Relaxed structures from a DFT study of these cases:
- a 2-atom Pd cluster on bare TiN(111), ending in Ti
- a single Pd adatom on bare TiN(111), ending in Ti
- a 3-atom Pd cluster on bare TiN(111), ending in Ti
- a 4-atom Pd cluster on bare TiN(111), ending in Ti
- a 5-atom Pd cluster on bare TiN(111), ending in Ti
- a 6-atom Pd cluster on bare TiN(111), ending in Ti

They can include metastable forms and reference structures, such as a clean host or a free molecule. Learned potentials proposed many of the starting structures, and made any amorphous part.

A slab (N36O12PdTi48, net moment 2.5 μB), relaxed in PBEsol with the first 48 atoms held:
97
Lattice="10.3475 0 0 -5.1737 8.9612 0 0 0 26.7" pbc="T T F"
O 1.725 0 2
O 6.898 0 2
O -0.862 1.494 2
O 4.311 1.494 2
O 1.725 2.987 2
O 6.898 2.987 2
O -0.862 4.481 2
O 4.311 4.481 2
O -3.449 5.974 2
O 1.725 5.974 2
O -0.862 7.468 2
O 4.311 7.468 2
Ti 3.449 0 2.95
Ti 8.623 0 2.95
Ti 0.862 1.494 2.95
Ti 6.036 1.494 2.95
Ti -1.725 2.987 2.95
Ti 3.449 2.987 2.95
Ti 0.862 4.481 2.95
Ti 6.036 4.481 2.95
Ti -1.725 5.974 2.95
Ti 3.449 5.974 2.95
Ti -4.312 7.468 2.95
Ti 0.862 7.468 2.95
N 0 0 4.17
N 5.174 0 4.17
N 2.587 1.494 4.17
N 7.761 1.494 4.17
N 0 2.987 4.17
N 5.174 2.987 4.17
N -2.587 4.481 4.17
N 2.587 4.481 4.17
N 0 5.974 4.17
N 5.174 5.974 4.17
N -2.587 7.468 4.17
N 2.587 7.468 4.17
Ti 1.725 0 5.389
Ti 6.898 0 5.389
Ti -0.862 1.494 5.389
Ti 4.311 1.494 5.389
Ti 1.725 2.987 5.389
Ti 6.898 2.987 5.389
Ti -0.862 4.481 5.389
Ti 4.311 4.481 5.389
Ti -3.449 5.974 5.389
Ti 1.725 5.974 5.389
Ti -0.862 7.468 5.389
Ti 4.311 7.468 5.389
N 3.451 0.004 6.613
N 0.863 1.496 6.613
N 6.037 1.495 6.612
N -1.722 2.989 6.611
N 3.443 2.99 6.611
N 0.862 4.484 6.613
N 6.036 4.484 6.611
N -1.72 5.982 6.612
N 3.451 5.976 6.613
N -4.309 7.469 6.613
N 0.864 7.471 6.613
N 3.454 8.958 6.611
Ti 5.177 0.005 7.846
Ti 2.585 1.498 7.844
Ti 7.77 1.481 7.832
Ti -0.003 2.988 7.845
Ti 5.158 2.99 7.833
Ti -2.578 4.496 7.834
Ti 2.585 4.48 7.843
Ti 0 5.979 7.844
Ti 5.176 5.973 7.845
Ti -2.583 7.47 7.844
Ti 2.591 7.469 7.844
Ti -5.174 8.959 7.843
N 6.9 2.991 8.997
N 1.727 0.003 9.065
N -0.857 1.491 9.062
N 4.307 1.499 9.062
N 1.73 2.991 9.067
N -0.859 4.49 9.063
N 4.306 4.484 9.062
N -3.442 5.982 9.062
N 1.726 5.978 9.065
N -0.862 7.468 9.066
N 4.312 7.475 9.067
N 1.731 8.959 9.062
Ti 3.455 0.007 10.143
Ti 0.864 1.502 10.143
Ti 0.863 4.484 10.143
Ti 3.455 5.979 10.142
Ti -4.309 7.47 10.142
Ti 0.865 7.476 10.143
Ti 8.626 0.008 10.152
Ti 6.052 1.521 10.155
Ti 3.455 2.994 10.153
Ti 8.603 2.992 10.155
Ti 6.05 4.466 10.155
Ti -1.722 5.98 10.156
Pd 6.902 2.999 12.033

A slab (N36O12PdTi48, net moment 4.5 μB), relaxed in PBEsol with the first 48 atoms held:
97
Lattice="10.3475 0 0 -5.1737 8.9612 0 0 0 26.7" pbc="T T F"
O 1.725 0 2
O 6.898 0 2
O -0.862 1.494 2
O 4.311 1.494 2
O 1.725 2.987 2
O 6.898 2.987 2
O -0.862 4.481 2
O 4.311 4.481 2
O -3.449 5.974 2
O 1.725 5.974 2
O -0.862 7.468 2
O 4.311 7.468 2
Ti 3.449 0 2.95
Ti 8.623 0 2.95
Ti 0.862 1.494 2.95
Ti 6.036 1.494 2.95
Ti -1.725 2.987 2.95
Ti 3.449 2.987 2.95
Ti 0.862 4.481 2.95
Ti 6.036 4.481 2.95
Ti -1.725 5.974 2.95
Ti 3.449 5.974 2.95
Ti -4.312 7.468 2.95
Ti 0.862 7.468 2.95
N 0 0 4.17
N 5.174 0 4.17
N 2.587 1.494 4.17
N 7.761 1.494 4.17
N 0 2.987 4.17
N 5.174 2.987 4.17
N -2.587 4.481 4.17
N 2.587 4.481 4.17
N 0 5.974 4.17
N 5.174 5.974 4.17
N -2.587 7.468 4.17
N 2.587 7.468 4.17
Ti 1.725 0 5.389
Ti 6.898 0 5.389
Ti -0.862 1.494 5.389
Ti 4.311 1.494 5.389
Ti 1.725 2.987 5.389
Ti 6.898 2.987 5.389
Ti -0.862 4.481 5.389
Ti 4.311 4.481 5.389
Ti -3.449 5.974 5.389
Ti 1.725 5.974 5.389
Ti -0.862 7.468 5.389
Ti 4.311 7.468 5.389
N 3.445 0.001 6.612
N 8.624 0.003 6.608
N 0.865 1.497 6.612
N 6.036 1.493 6.611
N -1.723 2.991 6.612
N 3.45 2.984 6.612
N 0.863 4.481 6.611
N 6.038 4.478 6.612
N -1.728 5.974 6.612
N 3.451 5.971 6.608
N 0.859 7.468 6.608
N 6.035 7.468 6.611
Ti 0.001 0.007 7.838
Ti 2.587 1.494 7.844
Ti 7.766 1.498 7.837
Ti 0.002 2.992 7.841
Ti 5.176 2.983 7.84
Ti -2.587 4.481 7.844
Ti 2.592 4.476 7.838
Ti -0.007 5.977 7.838
Ti 5.174 5.967 7.838
Ti -2.592 7.468 7.841
Ti 2.587 7.467 7.832
Ti -0.007 8.958 7.837
N 6.895 0.006 9.051
N -0.857 1.504 9.062
N 4.312 1.496 9.065
N 1.722 2.987 9.065
N 6.896 2.987 9.065
N -0.861 4.479 9.065
N 4.317 4.47 9.062
N -3.448 5.976 9.065
N 1.721 5.969 9.052
N -0.875 7.468 9.062
N 4.317 7.468 9.052
N -3.449 8.96 9.065
Ti 0.859 1.491 10.144
Ti 6.036 1.494 10.15
Ti 3.448 2.992 10.145
Ti 8.622 2.984 10.144
Ti 6.033 4.484 10.145
Ti -1.72 5.977 10.145
Ti -1.721 8.96 10.145
Ti 0.863 4.483 10.151
Ti 3.435 5.999 10.16
Ti -4.312 7.468 10.151
Ti 0.89 7.469 10.158
Ti 3.435 8.938 10.159
Pd 2.585 7.465 12.047

A slab (N36O12PdTi48, net moment 4.8 μB), relaxed in PBEsol with the first 48 atoms held:
97
Lattice="10.3475 0 0 -5.1737 8.9612 0 0 0 26.7" pbc="T T F"
O 1.725 0 2
O 6.898 0 2
O -0.862 1.494 2
O 4.311 1.494 2
O 1.725 2.987 2
O 6.898 2.987 2
O -0.862 4.481 2
O 4.311 4.481 2
O -3.449 5.974 2
O 1.725 5.974 2
O -0.862 7.468 2
O 4.311 7.468 2
Ti 3.449 0 2.95
Ti 8.623 0 2.95
Ti 0.862 1.494 2.95
Ti 6.036 1.494 2.95
Ti -1.725 2.987 2.95
Ti 3.449 2.987 2.95
Ti 0.862 4.481 2.95
Ti 6.036 4.481 2.95
Ti -1.725 5.974 2.95
Ti 3.449 5.974 2.95
Ti -4.312 7.468 2.95
Ti 0.862 7.468 2.95
N 0 0 4.17
N 5.174 0 4.17
N 2.587 1.494 4.17
N 7.761 1.494 4.17
N 0 2.987 4.17
N 5.174 2.987 4.17
N -2.587 4.481 4.17
N 2.587 4.481 4.17
N 0 5.974 4.17
N 5.174 5.974 4.17
N -2.587 7.468 4.17
N 2.587 7.468 4.17
Ti 1.725 0 5.389
Ti 6.898 0 5.389
Ti -0.862 1.494 5.389
Ti 4.311 1.494 5.389
Ti 1.725 2.987 5.389
Ti 6.898 2.987 5.389
Ti -0.862 4.481 5.389
Ti 4.311 4.481 5.389
Ti -3.449 5.974 5.389
Ti 1.725 5.974 5.389
Ti -0.862 7.468 5.389
Ti 4.311 7.468 5.389
N 3.451 0.003 6.613
N 0.862 1.495 6.612
N 6.036 1.494 6.611
N -1.722 2.988 6.611
N 3.443 2.989 6.611
N 0.862 4.482 6.612
N 6.036 4.483 6.611
N -1.72 5.981 6.611
N 3.45 5.975 6.612
N -4.31 7.468 6.612
N 0.864 7.47 6.613
N 3.454 8.957 6.611
Ti 5.176 0.005 7.846
Ti 2.585 1.497 7.844
Ti 7.769 1.48 7.833
Ti -0.004 2.987 7.845
Ti 5.157 2.988 7.833
Ti -2.578 4.496 7.834
Ti 2.584 4.479 7.844
Ti -0.001 5.979 7.844
Ti 5.176 5.972 7.845
Ti -2.583 7.469 7.844
Ti 2.591 7.468 7.844
Ti 5.173 8.958 7.844
N 6.899 2.989 8.997
N 1.726 0.002 9.066
N -0.858 1.489 9.063
N 4.306 1.497 9.064
N 1.73 2.989 9.068
N -0.859 4.489 9.064
N 4.305 4.482 9.063
N -3.443 5.982 9.063
N 1.726 5.976 9.066
N -0.863 7.466 9.068
N 4.311 7.473 9.068
N 1.73 8.958 9.064
Ti 3.454 0.005 10.145
Ti 0.862 1.499 10.144
Ti 0.862 4.482 10.144
Ti 3.454 5.977 10.144
Ti -4.31 7.468 10.144
Ti 0.864 7.474 10.145
Ti 8.624 0.006 10.154
Ti 6.051 1.52 10.155
Ti 3.453 2.991 10.155
Ti 8.601 2.99 10.155
Ti 6.049 4.464 10.155
Ti -1.723 5.977 10.156
Pd 6.901 2.997 12.035

A slab (N36O12PdTi48, net moment 8.4 μB), relaxed in r2SCAN+rVV10 with the first 48 atoms held:
97
Lattice="10.3475 0 0 -5.1737 8.9612 0 0 0 26.7" pbc="T T F"
O 1.725 0 2
O 6.898 0 2
O -0.862 1.494 2
O 4.311 1.494 2
O 1.725 2.987 2
O 6.898 2.987 2
O -0.862 4.481 2
O 4.311 4.481 2
O -3.449 5.974 2
O 1.725 5.974 2
O -0.862 7.468 2
O 4.311 7.468 2
Ti 3.449 0 2.95
Ti 8.623 0 2.95
Ti 0.862 1.494 2.95
Ti 6.036 1.494 2.95
Ti -1.725 2.987 2.95
Ti 3.449 2.987 2.95
Ti 0.862 4.481 2.95
Ti 6.036 4.481 2.95
Ti -1.725 5.974 2.95
Ti 3.449 5.974 2.95
Ti -4.312 7.468 2.95
Ti 0.862 7.468 2.95
N 0 0 4.17
N 5.174 0 4.17
N 2.587 1.494 4.17
N 7.761 1.494 4.17
N 0 2.987 4.17
N 5.174 2.987 4.17
N -2.587 4.481 4.17
N 2.587 4.481 4.17
N 0 5.974 4.17
N 5.174 5.974 4.17
N -2.587 7.468 4.17
N 2.587 7.468 4.17
Ti 1.725 0 5.389
Ti 6.898 0 5.389
Ti -0.862 1.494 5.389
Ti 4.311 1.494 5.389
Ti 1.725 2.987 5.389
Ti 6.898 2.987 5.389
Ti -0.862 4.481 5.389
Ti 4.311 4.481 5.389
Ti -3.449 5.974 5.389
Ti 1.725 5.974 5.389
Ti -0.862 7.468 5.389
Ti 4.311 7.468 5.389
N 3.446 0 6.628
N 8.624 0.002 6.625
N 0.863 1.496 6.628
N 6.036 1.494 6.628
N -1.723 2.99 6.628
N 3.451 2.985 6.628
N 0.862 4.481 6.628
N 6.037 4.479 6.628
N -1.727 5.975 6.628
N 3.45 5.973 6.625
N -4.312 7.468 6.628
N 0.861 7.468 6.625
Ti -0.001 0.006 7.864
Ti 2.587 1.494 7.868
Ti 7.765 1.496 7.864
Ti 0.001 2.989 7.87
Ti 5.174 2.986 7.87
Ti -2.587 4.481 7.868
Ti 2.592 4.478 7.864
Ti -0.004 5.978 7.864
Ti 5.173 5.969 7.864
Ti -2.588 7.468 7.87
Ti 2.587 7.468 7.865
Ti -0.004 8.958 7.864
N -0.856 1.506 9.082
N 4.312 1.496 9.082
N 1.722 2.987 9.082
N 6.896 2.988 9.082
N -0.861 4.479 9.082
N 4.318 4.469 9.083
N -3.448 5.977 9.082
N 1.725 5.976 9.082
N -0.876 7.468 9.082
N 4.31 7.468 9.082
N -3.448 8.96 9.082
N 1.725 8.96 9.082
Ti 3.453 0.005 10.208
Ti 0.864 1.488 10.208
Ti 6.038 1.49 10.212
Ti 3.443 2.988 10.208
Ti 8.617 2.986 10.208
Ti 0.865 4.486 10.212
Ti 6.038 4.486 10.208
Ti -1.721 5.97 10.208
Ti 3.445 5.981 10.214
Ti 0.869 7.468 10.214
Ti 6.031 7.468 10.212
Ti 3.445 8.956 10.215
Pd 2.584 7.468 12.102

A slab (N36O12PdTi48, net moment 6.7 μB), relaxed in RPBE with the first 48 atoms held:
97
Lattice="10.3475 0 0 -5.1737 8.9612 0 0 0 26.7" pbc="T T F"
O 1.725 0 2
O 6.898 0 2
O -0.862 1.494 2
O 4.311 1.494 2
O 1.725 2.987 2
O 6.898 2.987 2
O -0.862 4.481 2
O 4.311 4.481 2
O -3.449 5.974 2
O 1.725 5.974 2
O -0.862 7.468 2
O 4.311 7.468 2
Ti 3.449 0 2.95
Ti 8.623 0 2.95
Ti 0.862 1.494 2.95
Ti 6.036 1.494 2.95
Ti -1.725 2.987 2.95
Ti 3.449 2.987 2.95
Ti 0.862 4.481 2.95
Ti 6.036 4.481 2.95
Ti -1.725 5.974 2.95
Ti 3.449 5.974 2.95
Ti -4.312 7.468 2.95
Ti 0.862 7.468 2.95
N 0 0 4.17
N 5.174 0 4.17
N 2.587 1.494 4.17
N 7.761 1.494 4.17
N 0 2.987 4.17
N 5.174 2.987 4.17
N -2.587 4.481 4.17
N 2.587 4.481 4.17
N 0 5.974 4.17
N 5.174 5.974 4.17
N -2.587 7.468 4.17
N 2.587 7.468 4.17
Ti 1.725 0 5.389
Ti 6.898 0 5.389
Ti -0.862 1.494 5.389
Ti 4.311 1.494 5.389
Ti 1.725 2.987 5.389
Ti 6.898 2.987 5.389
Ti -0.862 4.481 5.389
Ti 4.311 4.481 5.389
Ti -3.449 5.974 5.389
Ti 1.725 5.974 5.389
Ti -0.862 7.468 5.389
Ti 4.311 7.468 5.389
N 3.447 0.001 6.66
N 8.623 0.001 6.658
N 0.864 1.495 6.66
N 6.036 1.493 6.66
N -1.724 2.989 6.66
N 3.45 2.985 6.66
N 0.863 4.481 6.66
N 6.037 4.479 6.66
N -1.726 5.974 6.66
N 3.45 5.973 6.658
N -4.312 7.468 6.66
N 0.861 7.468 6.658
Ti -0.001 0.005 7.918
Ti 2.587 1.494 7.922
Ti 7.765 1.495 7.918
Ti 0.001 2.989 7.92
Ti 5.175 2.985 7.92
Ti -2.587 4.481 7.922
Ti 2.591 4.479 7.918
Ti -0.003 5.978 7.918
Ti 5.173 5.97 7.918
Ti -2.589 7.468 7.92
Ti 2.587 7.468 7.92
Ti -0.003 8.958 7.918
N 6.897 0.002 9.164
N -0.857 1.503 9.161
N 4.312 1.496 9.162
N 1.722 2.986 9.162
N 6.896 2.988 9.162
N -0.862 4.479 9.162
N 4.317 4.471 9.161
N -3.448 5.976 9.162
N 1.723 5.972 9.165
N -0.873 7.468 9.161
N 4.314 7.468 9.164
N -3.447 8.96 9.162
Ti 3.453 -0.001 10.296
Ti 0.86 1.49 10.296
Ti 6.034 1.497 10.301
Ti 3.448 2.991 10.296
Ti 8.621 2.983 10.296
Ti 0.86 4.477 10.3
Ti 6.033 4.484 10.296
Ti -1.721 5.975 10.296
Ti 3.442 5.987 10.313
Ti -4.308 7.468 10.301
Ti 0.877 7.468 10.313
Ti 3.442 8.949 10.312
Pd 2.589 7.472 12.272

A slab (N36O12Pd2Ti48, net moment 2.6 μB), relaxed in PBEsol with the first 48 atoms held:
98
Lattice="10.3475 0 0 -5.1737 8.9612 0 0 0 26.7" pbc="T T F"
O 1.725 0 2
O 6.898 0 2
O -0.862 1.494 2
O 4.311 1.494 2
O 1.725 2.987 2
O 6.898 2.987 2
O -0.862 4.481 2
O 4.311 4.481 2
O -3.449 5.974 2
O 1.725 5.974 2
O -0.862 7.468 2
O 4.311 7.468 2
Ti 3.449 0 2.95
Ti 8.623 0 2.95
Ti 0.862 1.494 2.95
Ti 6.036 1.494 2.95
Ti -1.725 2.987 2.95
Ti 3.449 2.987 2.95
Ti 0.862 4.481 2.95
Ti 6.036 4.481 2.95
Ti -1.725 5.974 2.95
Ti 3.449 5.974 2.95
Ti -4.312 7.468 2.95
Ti 0.862 7.468 2.95
N 0 0 4.17
N 5.174 0 4.17
N 2.587 1.494 4.17
N 7.761 1.494 4.17
N 0 2.987 4.17
N 5.174 2.987 4.17
N -2.587 4.481 4.17
N 2.587 4.481 4.17
N 0 5.974 4.17
N 5.174 5.974 4.17
N -2.587 7.468 4.17
N 2.587 7.468 4.17
Ti 1.725 0 5.389
Ti 6.898 0 5.389
Ti -0.862 1.494 5.389
Ti 4.311 1.494 5.389
Ti 1.725 2.987 5.389
Ti 6.898 2.987 5.389
Ti -0.862 4.481 5.389
Ti 4.311 4.481 5.389
Ti -3.449 5.974 5.389
Ti 1.725 5.974 5.389
Ti -0.862 7.468 5.389
Ti 4.311 7.468 5.389
N 3.447 0 6.608
N 0.855 1.494 6.612
N 6.039 1.494 6.605
N -1.725 2.991 6.612
N 3.447 2.987 6.609
N 0.86 4.478 6.613
N 6.039 4.487 6.611
N -1.722 5.978 6.613
N 3.452 5.971 6.613
N -4.313 7.471 6.613
N 0.865 7.462 6.61
N 3.448 8.957 6.612
Ti 2.573 1.493 7.83
Ti 7.761 1.494 7.834
Ti -0.007 2.988 7.843
Ti 5.181 2.993 7.831
Ti -2.586 4.491 7.842
Ti 2.581 4.474 7.839
Ti 0.005 5.968 7.842
Ti 5.179 5.98 7.842
Ti -2.592 7.474 7.839
Ti 2.587 7.457 7.842
Ti 0.007 8.955 7.831
Ti 5.168 8.96 7.843
N 4.305 1.494 9.03
N 1.712 0 9.063
N 9.483 1.494 9.066
N 1.712 2.987 9.062
N 6.91 2.998 9.054
N -0.863 4.482 9.07
N 4.31 4.485 9.055
N -3.441 5.984 9.068
N 1.732 5.965 9.068
N -0.864 7.464 9.055
N 4.311 7.466 9.07
N 1.736 8.951 9.054
Ti 8.621 -0.001 10.146
Ti 0.866 1.494 10.139
Ti -1.726 2.988 10.146
Ti 0.867 4.482 10.144
Ti -4.307 7.467 10.144
Ti 3.476 0.004 10.162
Ti 6.011 1.494 10.152
Ti 3.476 2.984 10.161
Ti 6.027 4.455 10.164
Ti -1.721 5.981 10.156
Ti 3.453 5.968 10.155
Ti 0.853 7.494 10.164
Pd 5.115 0.053 12.06
Pd 5.113 2.928 12.059

A slab (N36O12Pd2Ti48, net moment 1.7 μB), relaxed in PBEsol with the first 48 atoms held:
98
Lattice="10.3475 0 0 -5.1737 8.9612 0 0 0 26.7" pbc="T T F"
O 1.725 0 2
O 6.898 0 2
O -0.862 1.494 2
O 4.311 1.494 2
O 1.725 2.987 2
O 6.898 2.987 2
O -0.862 4.481 2
O 4.311 4.481 2
O -3.449 5.974 2
O 1.725 5.974 2
O -0.862 7.468 2
O 4.311 7.468 2
Ti 3.449 0 2.95
Ti 8.623 0 2.95
Ti 0.862 1.494 2.95
Ti 6.036 1.494 2.95
Ti -1.725 2.987 2.95
Ti 3.449 2.987 2.95
Ti 0.862 4.481 2.95
Ti 6.036 4.481 2.95
Ti -1.725 5.974 2.95
Ti 3.449 5.974 2.95
Ti -4.312 7.468 2.95
Ti 0.862 7.468 2.95
N 0 0 4.17
N 5.174 0 4.17
N 2.587 1.494 4.17
N 7.761 1.494 4.17
N 0 2.987 4.17
N 5.174 2.987 4.17
N -2.587 4.481 4.17
N 2.587 4.481 4.17
N 0 5.974 4.17
N 5.174 5.974 4.17
N -2.587 7.468 4.17
N 2.587 7.468 4.17
Ti 1.725 0 5.389
Ti 6.898 0 5.389
Ti -0.862 1.494 5.389
Ti 4.311 1.494 5.389
Ti 1.725 2.987 5.389
Ti 6.898 2.987 5.389
Ti -0.862 4.481 5.389
Ti 4.311 4.481 5.389
Ti -3.449 5.974 5.389
Ti 1.725 5.974 5.389
Ti -0.862 7.468 5.389
Ti 4.311 7.468 5.389
N 3.452 0.004 6.61
N 8.621 0.002 6.615
N 0.867 1.485 6.612
N 6.039 1.5 6.613
N 3.448 2.99 6.615
N 8.626 2.979 6.612
N 0.868 4.474 6.612
N 6.027 4.482 6.612
N -1.724 5.974 6.603
N 3.443 5.974 6.613
N 0.866 7.476 6.612
N 6.031 7.467 6.61
Ti 5.177 0.009 7.843
Ti 2.593 1.494 7.846
Ti 0.011 2.967 7.838
Ti 5.172 2.995 7.847
Ti 7.748 4.465 7.82
Ti 0.019 5.977 7.82
Ti 5.164 5.976 7.843
Ti -2.591 7.474 7.831
Ti 2.58 7.473 7.847
Ti 5.171 8.956 7.846
Ti 7.763 1.498 7.851
Ti 2.581 4.48 7.851
N -0.851 4.461 8.989
N 6.882 5.972 9.039
N -0.853 7.481 9.038
N 1.72 0.008 9.059
N -0.857 1.488 9.074
N 4.316 1.501 9.072
N 1.726 2.979 9.074
N 6.892 2.989 9.071
N 4.317 4.482 9.074
N 1.726 5.981 9.07
N 4.303 7.467 9.072
N 1.72 8.957 9.074
Ti 6.035 1.493 10.143
Ti 3.451 2.987 10.145
Ti -1.726 5.977 10.098
Ti 3.45 5.975 10.143
Ti 3.449 8.96 10.145
Ti 0.863 1.492 10.162
Ti -1.709 3.018 10.165
Ti 0.828 4.483 10.165
Ti 6.046 4.487 10.161
Ti -4.277 7.469 10.176
Ti 0.852 7.463 10.161
Ti -1.743 8.932 10.175
Pd -0.953 4.634 12.034
Pd -2.488 7.292 12.042

A slab (N36O12Pd2Ti48, net moment 7.6 μB), relaxed in r2SCAN+rVV10 with the first 48 atoms held:
98
Lattice="10.3475 0 0 -5.1737 8.9612 0 0 0 26.7" pbc="T T F"
O 1.725 0 2
O 6.898 0 2
O -0.862 1.494 2
O 4.311 1.494 2
O 1.725 2.987 2
O 6.898 2.987 2
O -0.862 4.481 2
O 4.311 4.481 2
O -3.449 5.974 2
O 1.725 5.974 2
O -0.862 7.468 2
O 4.311 7.468 2
Ti 3.449 0 2.95
Ti 8.623 0 2.95
Ti 0.862 1.494 2.95
Ti 6.036 1.494 2.95
Ti -1.725 2.987 2.95
Ti 3.449 2.987 2.95
Ti 0.862 4.481 2.95
Ti 6.036 4.481 2.95
Ti -1.725 5.974 2.95
Ti 3.449 5.974 2.95
Ti -4.312 7.468 2.95
Ti 0.862 7.468 2.95
N 0 0 4.17
N 5.174 0 4.17
N 2.587 1.494 4.17
N 7.761 1.494 4.17
N 0 2.987 4.17
N 5.174 2.987 4.17
N -2.587 4.481 4.17
N 2.587 4.481 4.17
N 0 5.974 4.17
N 5.174 5.974 4.17
N -2.587 7.468 4.17
N 2.587 7.468 4.17
Ti 1.725 0 5.389
Ti 6.898 0 5.389
Ti -0.862 1.494 5.389
Ti 4.311 1.494 5.389
Ti 1.725 2.987 5.389
Ti 6.898 2.987 5.389
Ti -0.862 4.481 5.389
Ti 4.311 4.481 5.389
Ti -3.449 5.974 5.389
Ti 1.725 5.974 5.389
Ti -0.862 7.468 5.389
Ti 4.311 7.468 5.389
N 3.449 0 6.623
N 0.857 1.494 6.627
N 6.038 1.494 6.623
N -1.725 2.989 6.626
N 3.449 2.987 6.623
N 0.862 4.479 6.628
N 6.038 4.485 6.626
N -1.723 5.976 6.627
N 3.451 5.973 6.627
N -4.312 7.47 6.628
N 0.865 7.464 6.626
N 3.448 8.96 6.626
Ti 10.342 0 7.868
Ti 2.579 1.494 7.853
Ti 7.758 1.494 7.863
Ti -0.005 2.987 7.868
Ti 5.178 2.992 7.861
Ti -2.586 4.487 7.867
Ti 2.587 4.478 7.864
Ti 0.002 5.971 7.865
Ti 5.176 5.978 7.865
Ti -2.587 7.471 7.864
Ti 2.588 7.462 7.867
Ti 0.004 8.957 7.861
N 1.711 0.001 9.072
N -0.862 1.494 9.082
N 4.311 1.494 9.076
N 1.711 2.987 9.072
N 6.906 3.001 9.081
N -0.863 4.481 9.086
N 4.313 4.481 9.084
N -3.441 5.984 9.081
N 1.733 5.965 9.08
N -0.861 7.468 9.084
N 4.311 7.468 9.086
N 1.732 8.947 9.081
Ti 3.456 0 10.21
Ti 8.621 0.003 10.209
Ti 0.871 1.494 10.205
Ti 6.033 1.494 10.213
Ti 3.456 2.987 10.21
Ti 8.621 2.984 10.209
Ti 0.868 4.48 10.206
Ti 6.033 4.473 10.214
Ti -1.72 5.979 10.217
Ti 3.454 5.97 10.217
Ti -4.306 7.469 10.206
Ti 0.859 7.476 10.213
Pd 5.109 0.046 12.104
Pd 5.108 2.939 12.105

A slab (N36O12Pd2Ti48, net moment 4.8 μB), relaxed in RPBE with the first 48 atoms held:
98
Lattice="10.3475 0 0 -5.1737 8.9612 0 0 0 26.7" pbc="T T F"
O 1.725 0 2
O 6.898 0 2
O -0.862 1.494 2
O 4.311 1.494 2
O 1.725 2.987 2
O 6.898 2.987 2
O -0.862 4.481 2
O 4.311 4.481 2
O -3.449 5.974 2
O 1.725 5.974 2
O -0.862 7.468 2
O 4.311 7.468 2
Ti 3.449 0 2.95
Ti 8.623 0 2.95
Ti 0.862 1.494 2.95
Ti 6.036 1.494 2.95
Ti -1.725 2.987 2.95
Ti 3.449 2.987 2.95
Ti 0.862 4.481 2.95
Ti 6.036 4.481 2.95
Ti -1.725 5.974 2.95
Ti 3.449 5.974 2.95
Ti -4.312 7.468 2.95
Ti 0.862 7.468 2.95
N 0 0 4.17
N 5.174 0 4.17
N 2.587 1.494 4.17
N 7.761 1.494 4.17
N 0 2.987 4.17
N 5.174 2.987 4.17
N -2.587 4.481 4.17
N 2.587 4.481 4.17
N 0 5.974 4.17
N 5.174 5.974 4.17
N -2.587 7.468 4.17
N 2.587 7.468 4.17
Ti 1.725 0 5.389
Ti 6.898 0 5.389
Ti -0.862 1.494 5.389
Ti 4.311 1.494 5.389
Ti 1.725 2.987 5.389
Ti 6.898 2.987 5.389
Ti -0.862 4.481 5.389
Ti 4.311 4.481 5.389
Ti -3.449 5.974 5.389
Ti 1.725 5.974 5.389
Ti -0.862 7.468 5.389
Ti 4.311 7.468 5.389
N 3.449 0 6.657
N 0.857 1.494 6.66
N 6.038 1.494 6.657
N -1.726 2.989 6.66
N 3.449 2.987 6.657
N 0.861 4.478 6.661
N 6.038 4.484 6.659
N -1.722 5.976 6.661
N 3.451 5.973 6.661
N -4.313 7.47 6.66
N 0.864 7.465 6.659
N 3.448 8.959 6.66
Ti 10.343 0 7.922
Ti 2.577 1.494 7.908
Ti 7.756 1.494 7.917
Ti -0.005 2.987 7.922
Ti 5.181 2.99 7.917
Ti -2.586 4.487 7.921
Ti 2.584 4.477 7.917
Ti 0.003 5.969 7.918
Ti 5.177 5.98 7.918
Ti -2.589 7.471 7.917
Ti 2.587 7.461 7.921
Ti 0.007 8.959 7.917
N 4.308 1.494 9.148
N -0.863 1.494 9.164
N 1.711 2.989 9.158
N 6.907 2.996 9.164
N -0.862 4.481 9.167
N 4.311 4.483 9.161
N -3.44 5.984 9.162
N 1.734 5.964 9.162
N -0.863 7.465 9.161
N 4.311 7.468 9.167
N -3.462 8.96 9.158
N 1.733 8.952 9.164
Ti 3.461 0.001 10.308
Ti 8.624 0 10.297
Ti 0.867 1.494 10.294
Ti 6.019 1.494 10.323
Ti -1.723 2.987 10.297
Ti 3.461 2.986 10.308
Ti 0.867 4.482 10.296
Ti 6.034 4.47 10.306
Ti -1.72 5.978 10.308
Ti 3.454 5.971 10.309
Ti -4.307 7.467 10.296
Ti 0.861 7.479 10.306
Pd 5.1 2.998 12.277
Pd -0.073 8.95 12.277
